Relaxed structures from a DFT study of SiBr2Cl2 adsorbed on Si-terminated HfSi(210) (axes b < c < a)

They can include metastable forms and reference structures, such as a clean host or a free molecule. Learned potentials proposed many of the starting structures, and made any amorphous part.

A slab (Br2Cl2Hf24Si25), relaxed in rev-vdW-DF2 with the first 20 atoms held:
53
Lattice="11.48 0 0 -4.7718 9.3161 0 0 0 25" pbc="T T F"
Si 0.788 1.233 6
Si 4.815 4.577 6
Si -1.598 5.891 6
Si 2.429 9.235 6
Hf 9.566 1.217 6.156
Hf 3.223 2.393 6.156
Hf 7.18 5.875 6.156
Hf 0.837 7.051 6.156
Hf 6.514 2.595 6.669
Hf 0.172 3.771 6.669
Hf 4.129 7.253 6.669
Hf -2.214 8.428 6.669
Si 4.923 0.411 6.825
Si 8.95 3.754 6.825
Si 2.537 5.069 6.825
Si 6.564 8.412 6.825
Si 2.329 3.303 8.543
Si 7.395 4.618 8.543
Si -0.057 7.961 8.543
Si 5.009 9.276 8.543
Hf 4.686 4.616 8.746
Hf 0.739 1.107 8.758
Hf -1.648 5.764 8.763
Hf 2.299 9.273 8.758
Hf 4.029 1.34 9.24
Hf 9.177 2.484 9.246
Hf 1.646 5.995 9.242
Hf 6.789 7.14 9.24
Si 0.076 3.757 9.349
Si -2.309 8.416 9.347
Si 6.452 2.534 9.361
Si 4.062 7.186 9.37
Hf 2.234 3.332 11.177
Hf 7.363 4.528 11.23
Hf -0.151 7.996 11.181
Hf 4.979 9.19 11.18
Si -0.144 2.072 11.349
Si 4.939 3.322 11.327
Si -2.535 6.736 11.354
Si 2.559 7.979 11.351
Hf 1.595 0.089 11.623
Hf 6.735 1.237 11.621
Hf -0.801 4.738 11.625
Hf 4.353 5.902 11.687
Si 9.051 2.513 12.042
Si 1.575 5.851 12.045
Si 6.655 7.231 12.018
Si 3.992 1.198 12.063
Br 7.462 4.274 14.47
Br 4.029 5.605 14.513
Si 6.037 5.579 15.604
Cl 6.751 7.481 15.797
Cl 5.692 4.789 17.459

A slab (Br2Cl2Hf24Si25), relaxed in rev-vdW-DF2 with the first 20 atoms held:
53
Lattice="11.48 0 0 -4.7718 9.3161 0 0 0 25" pbc="T T F"
Si 0.788 1.233 6
Si 4.815 4.577 6
Si -1.598 5.891 6
Si 2.429 9.235 6
Hf 9.566 1.217 6.156
Hf 3.223 2.393 6.156
Hf 7.18 5.875 6.156
Hf 0.837 7.051 6.156
Hf 6.514 2.595 6.669
Hf 0.172 3.771 6.669
Hf 4.129 7.253 6.669
Hf -2.214 8.428 6.669
Si 4.923 0.411 6.825
Si 8.95 3.754 6.825
Si 2.537 5.069 6.825
Si 6.564 8.412 6.825
Si 2.329 3.303 8.543
Si 7.395 4.618 8.543
Si -0.057 7.961 8.543
Si 5.009 9.276 8.543
Hf 2.3 9.274 8.747
Hf 0.738 1.107 8.763
Hf 4.685 4.614 8.758
Hf -1.648 5.766 8.76
Hf 4.033 1.338 9.242
Hf 9.175 2.482 9.242
Hf 1.642 5.998 9.241
Hf 6.791 7.142 9.25
Si 0.077 3.758 9.348
Si 6.449 2.529 9.372
Si 4.065 7.19 9.359
Si -2.309 8.415 9.35
Hf 2.236 3.338 11.182
Hf 7.364 4.534 11.184
Hf -0.152 7.99 11.178
Hf 4.979 9.189 11.206
Si 2.556 7.982 11.331
Si -0.149 2.078 11.357
Si 4.946 3.322 11.353
Si -2.535 6.732 11.356
Hf 1.584 0.081 11.627
Hf -0.792 4.748 11.623
Hf 4.351 5.899 11.623
Hf 6.743 1.243 11.688
Si 3.963 1.194 12.044
Si 9.043 2.567 12.026
Si 1.606 5.855 12.062
Si 6.654 7.189 12.057
Br 6.405 0.934 14.515
Cl 4.933 9.006 14.704
Si 8.375 0.914 15.669
Br 9.183 2.951 15.883
Cl 7.951 0.129 17.508

A slab (Br2Cl2Hf24Si25), relaxed in rev-vdW-DF2 with the first 20 atoms held:
53
Lattice="11.48 0 0 -4.7718 9.3161 0 0 0 25" pbc="T T F"
Si 0.788 1.233 6
Si 4.815 4.577 6
Si -1.598 5.891 6
Si 2.429 9.235 6
Hf 9.566 1.217 6.156
Hf 3.223 2.393 6.156
Hf 7.18 5.875 6.156
Hf 0.837 7.051 6.156
Hf 6.514 2.595 6.669
Hf 0.172 3.771 6.669
Hf 4.129 7.253 6.669
Hf -2.214 8.428 6.669
Si 4.923 0.411 6.825
Si 8.95 3.754 6.825
Si 2.537 5.069 6.825
Si 6.564 8.412 6.825
Si 2.329 3.303 8.543
Si 7.395 4.618 8.543
Si -0.057 7.961 8.543
Si 5.009 9.276 8.543
Hf 2.3 9.274 8.748
Hf 0.738 1.107 8.763
Hf 4.685 4.614 8.758
Hf -1.648 5.767 8.76
Hf 4.032 1.338 9.241
Hf 9.175 2.482 9.242
Hf 1.643 5.998 9.241
Si 0.077 3.758 9.348
Hf 6.791 7.143 9.25
Si -2.309 8.416 9.35
Si 6.449 2.528 9.373
Si 4.065 7.191 9.358
Hf 2.236 3.338 11.181
Hf 7.364 4.535 11.184
Hf -0.152 7.991 11.178
Hf 4.978 9.189 11.208
Si 2.555 7.982 11.332
Si -0.149 2.078 11.357
Si 4.947 3.32 11.357
Si -2.534 6.732 11.355
Hf 1.585 0.082 11.626
Hf -0.792 4.749 11.622
Hf 4.352 5.898 11.621
Hf 6.743 1.242 11.689
Si 3.966 1.192 12.043
Si 9.043 2.569 12.023
Si 1.607 5.855 12.063
Si 6.655 7.189 12.057
Cl 6.502 0.926 14.431
Cl 4.86 8.975 14.632
Si 8.268 0.86 15.576
Br 9.049 2.896 15.862
Br 2.925 9.276 17.507
